Relaxed structures: Pmn21 WTe2(001) on R-3m Sr2NBr(10-14)

6 cells of WTe2(001) on 4 of Sr2NBr(10-14), with [2-10] along [3-2-1-1]; the film is strained by +2.4% and −0.2% in the plane and −1.3% along its normal. The learned potential PET-MAD placed the film on the substrate, for up to three pairs of terminations. DFT then relaxed up to 6 Å on each side of the interface, with the rest of the substrate held and the rest of the film rigid, and the same atoms of each slab alone.

The interface (28 Br, 28 N, 56 Sr, 48 Te and 24 W atoms), relaxed in r2SCAN+rVV10:
184
Lattice="3.9231 8.5768 0 -11.7692 8.5768 0 0 0 46.08" pbc="T T F"
Br -0.005 2.003 7.086
Sr -5.883 4.688 7.11
Sr -1.96 4.688 7.11
Sr 1.963 4.688 7.11
Br -7.851 10.58 7.086
Br -3.928 10.58 7.086
Br -0.005 10.58 7.086
Sr -5.883 13.265 7.11
N -7.849 6.227 7.519
N -3.926 6.227 7.519
N -0.003 6.227 7.519
N -7.849 14.804 7.519
Sr -9.811 8.01 7.556
Sr -5.888 8.01 7.556
Sr -1.965 8.01 7.556
Sr 1.958 8.01 7.556
Sr -7.85 6.427 9.991
Sr -3.927 6.427 9.991
Sr -0.004 6.427 9.991
Sr -7.85 15.004 9.991
Br -1.963 3.846 10.169
N -9.811 8.18 10.18
N -5.888 8.18 10.18
N -1.964 8.18 10.18
N 1.958 8.18 10.18
Br -9.809 12.422 10.169
Br -5.886 12.422 10.169
Br -1.963 12.422 10.169
Sr 0.001 1.31 10.397
Sr -7.845 9.887 10.397
Sr -3.922 9.887 10.397
Sr 0.001 9.887 10.397
Sr -9.808 8.246 12.803
Sr -5.885 8.246 12.803
Sr -1.962 8.246 12.803
Sr 1.961 8.246 12.803
N 0 1.399 13.061
Br -3.923 5.688 13.061
Br 0 5.688 13.061
N -7.846 9.976 13.061
N -3.923 9.976 13.061
N 0 9.976 13.061
Br -7.846 14.264 13.061
Br -3.923 14.264 13.061
Sr -1.961 3.128 13.319
Sr -9.808 11.705 13.319
Sr -5.885 11.705 13.319
Sr -1.961 11.705 13.319
Sr 0 1.464 15.688
Sr -7.846 10.041 15.688
Sr -3.923 10.041 15.688
Sr 0 10.041 15.688
N -1.962 3.194 15.946
Br -9.808 7.482 15.946
Br -5.885 7.482 15.946
Br -1.962 7.482 15.946
Br 1.962 7.482 15.946
N -9.808 11.77 15.946
N -5.885 11.77 15.946
N -1.961 11.77 15.946
Sr -3.923 4.923 16.204
Sr 0 4.923 16.204
Sr -7.846 13.5 16.204
Sr -3.923 13.5 16.204
Sr -1.961 3.259 18.573
Sr -9.808 11.835 18.573
Sr -5.885 11.835 18.573
Sr -1.962 11.835 18.573
Br 0 0.7 18.831
N -3.923 4.988 18.831
N 0 4.988 18.831
Br -7.846 9.276 18.831
Br -3.923 9.276 18.831
Br 0 9.276 18.831
N -7.846 13.565 18.831
N -3.923 13.565 18.831
Sr -5.885 6.717 19.089
Sr -1.962 6.717 19.089
Sr 1.962 6.717 19.089
Sr -5.885 15.294 19.089
Sr -3.919 5.075 21.492
Sr -0.005 5.067 21.49
Sr -7.848 13.644 21.49
Sr -3.912 13.646 21.504
Br -1.959 2.511 21.718
N -5.883 6.783 21.708
N -1.957 6.784 21.7
N 1.964 6.782 21.689
Br -9.795 11.085 21.727
Br -5.881 11.089 21.71
Br -1.966 11.091 21.735
N -5.885 15.355 21.709
Sr -7.838 8.523 21.919
Sr -3.914 8.519 21.925
Sr -0.014 8.542 21.907
Sr -7.839 17.126 21.905
Sr 1.958 6.929 24.318
N -0.014 0.12 24.356
Sr -1.949 6.949 24.448
N -7.858 8.693 24.369
N -3.931 8.708 24.374
N -0.008 8.703 24.351
Sr -5.89 15.495 24.36
Br -3.868 4.38 24.541
Sr -5.87 6.946 24.466
Br 0.041 4.328 24.58
Br -7.861 12.94 24.628
Br -3.902 12.937 24.626
Sr -5.884 10.317 24.786
Sr -1.964 1.671 24.888
Sr -9.834 10.274 24.896
Sr -1.963 10.262 24.887
Te -1.615 4.987 27.821
Te 1.691 6.397 27.804
Te -10.696 7.806 27.788
Te -7.439 9.242 27.846
Te -4.205 10.684 27.887
Te -0.958 12.1 27.888
Te -1.935 1.446 28.416
Te -1.309 8.58 28.426
Te -10.404 11.437 28.391
Te -7.811 5.724 28.465
Te -4.568 7.141 28.452
Te -7.126 12.86 28.451
W 0.282 5.126 29.743
W -8.19 15.144 29.744
W -2.972 3.704 29.788
W -8.86 7.989 29.788
W -5.59 9.418 29.826
W -2.341 10.835 29.835
W 0.979 7.875 29.944
W -11.392 9.316 29.937
W -5.551 5.015 30.031
W -2.283 6.444 29.99
W -8.135 10.743 29.996
W -4.871 12.18 30.033
Te -0.681 2.998 31.3
Te -0.037 10.133 31.326
Te -9.203 13.029 31.296
Te -5.941 14.457 31.339
Te -6.595 7.295 31.357
Te -3.316 8.702 31.36
Te -0.382 6.601 31.919
Te 2.873 8.054 31.885
Te -9.563 9.488 31.934
Te -3.651 5.17 31.962
Te -6.287 10.911 31.977
Te -3.007 12.33 31.998
Te -2.427 2.5 34.913
Te 0.843 3.93 34.913
Te -8.311 6.789 34.913
Te -5.042 8.218 34.913
Te -1.773 9.647 34.913
Te -7.657 13.936 34.913
Te -5.347 4.611 35.54
Te -2.077 6.041 35.54
Te 1.192 7.47 35.54
Te -11.231 8.899 35.54
Te -7.962 10.329 35.54
Te -4.693 11.758 35.54
W -1.026 3.759 36.873
W 2.243 5.189 36.873
W -6.911 8.048 36.873
W -3.642 9.477 36.873
W -0.373 10.907 36.873
W -6.257 15.195 36.873
W -4.346 6.746 37.083
W -1.076 8.175 37.083
W 2.193 9.605 37.083
W -10.23 11.034 37.083
W -6.961 12.464 37.083
W -3.692 13.893 37.083
Te -3.293 4.471 38.431
Te -0.024 5.9 38.431
Te 3.246 7.33 38.431
Te -9.177 8.759 38.431
Te -5.908 10.189 38.431
Te -2.639 11.618 38.431
Te -0.335 2.294 39.043
Te -6.22 6.582 39.043
Te -2.951 8.012 39.043
Te 0.319 9.441 39.043
Te -8.835 12.3 39.043
Te -5.566 13.729 39.043

The strained slab of Pmn21 WTe2(001) alone (48 Te and 24 W atoms), relaxed in r2SCAN+rVV10:
72
Lattice="3.9231 8.5768 0 -11.7692 8.5768 0 0 0 25.6" pbc="T T F"
Te -4.816 3.585 7.254
Te -1.548 5.015 7.253
Te 1.723 6.444 7.254
Te -10.701 7.873 7.253
Te -7.431 9.303 7.254
Te -4.163 10.732 7.253
Te -1.895 1.481 7.856
Te -7.783 5.769 7.853
Te -4.511 7.199 7.855
Te -1.244 8.629 7.853
Te -10.398 11.488 7.853
Te -7.126 12.916 7.855
W -2.942 3.75 9.207
W 0.323 5.177 9.207
W -8.83 8.035 9.207
W -5.558 9.467 9.207
W -2.292 10.894 9.207
W -8.173 15.185 9.207
W -5.507 5.067 9.417
W -2.233 6.499 9.417
W 1.032 7.925 9.416
W -11.386 9.358 9.416
W -8.121 10.784 9.416
W -4.849 12.217 9.416
Te -0.669 3.05 10.742
Te -6.557 7.338 10.742
Te -3.284 8.768 10.743
Te -0.019 10.197 10.741
Te -9.173 13.056 10.741
Te -5.899 14.486 10.742
Te -3.634 5.234 11.371
Te -0.364 6.664 11.372
Te 2.904 8.093 11.37
Te -9.517 9.522 11.372
Te -6.249 10.952 11.371
Te -2.979 12.382 11.372
Te -2.427 2.598 14.268
Te 0.842 4.027 14.268
Te -8.312 6.886 14.268
Te -5.042 8.316 14.268
Te -1.773 9.745 14.268
Te -7.658 14.033 14.268
Te -5.347 4.709 14.895
Te -2.078 6.138 14.895
Te 1.191 7.568 14.895
Te -11.232 8.997 14.895
Te -7.962 10.427 14.895
Te -4.693 11.856 14.895
W -1.027 3.857 16.227
W 2.242 5.286 16.227
W -6.912 8.145 16.227
W -3.642 9.575 16.227
W -0.373 11.004 16.227
W -6.258 15.293 16.227
W -4.346 6.843 16.438
W -1.077 8.273 16.438
W 2.193 9.702 16.438
W -10.231 11.132 16.438
W -6.961 12.561 16.438
W -3.692 13.991 16.438
Te -3.293 4.568 17.786
Te -0.024 5.998 17.786
Te 3.245 7.427 17.786
Te -9.178 8.857 17.786
Te -5.909 10.286 17.786
Te -2.639 11.716 17.786
Te -0.336 2.391 18.398
Te -6.22 6.68 18.398
Te -2.951 8.109 18.398
Te 0.318 9.539 18.398
Te -8.836 12.398 18.398
Te -5.566 13.827 18.398
